Relaxed structures: YPd3Se4

One point defect at a time was put into YPd3Se4: Se vacancy; H interstitial. The perfect cell has 32 atoms. Its lattice was held, and the atoms relaxed.

YPd3Se4 (Pm-3n), relaxed in r2SCAN (our DFT code):
{"group": "Pm-3n", "cell": {"a": 6.992}, "sites": [["Pd", "6c", 0, 0.5, 0.25], ["Se", "8e", 0.25, 0.25, 0.25], ["Y", "2a", 0, 0, 0]]}

YPd3Se4 (Pm-3n), relaxed in PBEsol (our DFT code):
{"group": "Pm-3n", "cell": {"a": 6.917}, "sites": [["Pd", "6c", 0, 0.5, 0.25], ["Se", "8e", 0.25, 0.25, 0.25], ["Y", "2a", 0, 0, 0]]}

YPd3Se4 (Pm-3n), relaxed in GAM (VASP):
{"group": "Pm-3n", "cell": {"a": 7.152}, "sites": [["Pd", "6c", 0, 0.5, 0.25], ["Se", "8e", 0.25, 0.25, 0.25], ["Y", "2a", 0, 0, 0]]}

YPd3Se4 (Pm-3n), relaxed in optB88-vdW (Quantum ESPRESSO):
{"group": "Pm-3n", "cell": {"a": 7.031}, "sites": [["Pd", "6c", 0, 0.5, 0.25], ["Se", "8e", 0.25, 0.25, 0.25], ["Y", "2a", 0, 0, 0]]}

A neutral Se vacancy in YPd3Se4 (Pm-3n), 32-atom cell, relaxed in r2SCAN (our DFT code):
{"group": "R32", "cell": {"a": 9.888, "c": 24.221}, "sites": [["Pd", "9d", 0, 0.2511, 0], ["Pd", "9e", 0, 0.2387, 0.5], ["Pd", "18f", 0.0072, 0.7528, 0.2478], ["Se", "3a", 0, 0, 0], ["Se", "6c", 0, 0, 0.2471], ["Se", "9d", 0, 0.4988, 0], ["Se", "9e", 0, 0.4976, 0.5], ["Se", "18f", 0.0136, 0.5073, 0.2496], ["Y", "6c", 0, 0, 0.1241], ["Y", "6c", 0, 0, 0.3677]]}

A neutral Se vacancy in YPd3Se4 (Pm-3n), 32-atom cell, relaxed in PBEsol (our DFT code):
{"group": "R32", "cell": {"a": 9.782, "c": 23.96}, "sites": [["Pd", "9d", 0, 0.2318, 0], ["Pd", "9e", 0, 0.2515, 0.5], ["Pd", "18f", 0.0029, 0.7511, 0.7483], ["Se", "3b", 0, 0, 0.5], ["Se", "6c", 0, 0, 0.2522], ["Se", "9d", 0, 0.4921, 0], ["Se", "9e", 0, 0.5002, 0.5], ["Se", "18f", 0.011, 0.5062, 0.7495], ["Y", "6c", 0, 0, 0.1302], ["Y", "6c", 0, 0, 0.3759]]}

A neutral Se vacancy in YPd3Se4 (Pm-3n), 32-atom cell, relaxed in GAM (VASP):
{"group": "R32", "cell": {"a": 10.115, "c": 24.776}, "sites": [["Pd", "9d", 0, 0.24, 0], ["Pd", "9e", 0, 0.2515, 0.5], ["Pd", "18f", 0.0064, 0.7518, 0.7478], ["Se", "3b", 0, 0, 0.5], ["Se", "6c", 0, 0, 0.2546], ["Se", "9d", 0, 0.499, 0], ["Se", "9e", 0, 0.4988, 0.5], ["Se", "18f", 0.0189, 0.51, 0.75], ["Y", "6c", 0, 0, 0.1367], ["Y", "6c", 0, 0, 0.3766]]}

A neutral H interstitial in YPd3Se4 (Pm-3n), 32-atom cell, relaxed in r2SCAN (our DFT code):
{"group": "I-42m", "cell": {"a": 9.888, "c": 13.984}, "sites": [["H", "2a", 0, 0, 0], ["Pd", "4c", 0, 0.5, 0], ["Pd", "4d", 0, 0.5, 0.25], ["Pd", "8i", 0.112, 0.112, 0.1237], ["Pd", "8i", 0.1244, 0.1244, 0.6247], ["Se", "8f", 0, 0.2505, 0], ["Se", "8g", 0, 0.2502, 0.5], ["Se", "16j", 0.0017, 0.2484, 0.7501], ["Y", "8i", 0.2488, 0.2488, 0.3748]]}

A neutral H interstitial in YPd3Se4 (Pm-3n), 32-atom cell, relaxed in PBEsol (our DFT code):
{"group": "I-42m", "cell": {"a": 9.782, "c": 13.833}, "sites": [["H", "2a", 0, 0, 0], ["Pd", "4c", 0, 0.5, 0], ["Pd", "4d", 0, 0.5, 0.25], ["Pd", "8i", 0.1092, 0.1092, 0.124], ["Pd", "8i", 0.1248, 0.1248, 0.6243], ["Se", "8f", 0, 0.25, 0], ["Se", "8g", 0, 0.2505, 0.5], ["Se", "16j", 0.0011, 0.2483, 0.7496], ["Y", "8i", 0.2499, 0.2499, 0.3748]]}

A neutral H interstitial in YPd3Se4 (Pm-3n), 32-atom cell, relaxed in GAM (VASP):
{"group": "I-42m", "cell": {"a": 10.115, "c": 14.305}, "sites": [["H", "2a", 0, 0, 0], ["Pd", "4c", 0, 0.5, 0], ["Pd", "4d", 0, 0.5, 0.25], ["Pd", "8i", 0.1127, 0.1127, 0.1241], ["Pd", "8i", 0.1247, 0.1247, 0.6245], ["Se", "8f", 0, 0.2491, 0], ["Se", "8g", 0, 0.2504, 0.5], ["Se", "16j", 0.0023, 0.2485, 0.7498], ["Y", "8i", 0.2479, 0.2479, 0.3748]]}

A neutral H interstitial in YPd3Se4 (Pm-3n), 32-atom cell, relaxed in optB88-vdW (Quantum ESPRESSO):
{"group": "I-42m", "cell": {"a": 9.943, "c": 14.062}, "sites": [["H", "2a", 0, 0, 0], ["Pd", "4c", 0, 0.5, 0], ["Pd", "4d", 0, 0.5, 0.25], ["Pd", "8i", 0.111, 0.111, 0.1237], ["Pd", "8i", 0.1248, 0.1248, 0.6246], ["Se", "8f", 0, 0.2509, 0], ["Se", "8g", 0, 0.2504, 0.5], ["Se", "16j", 0.0014, 0.2484, 0.75], ["Y", "8i", 0.2492, 0.2492, 0.3748]]}
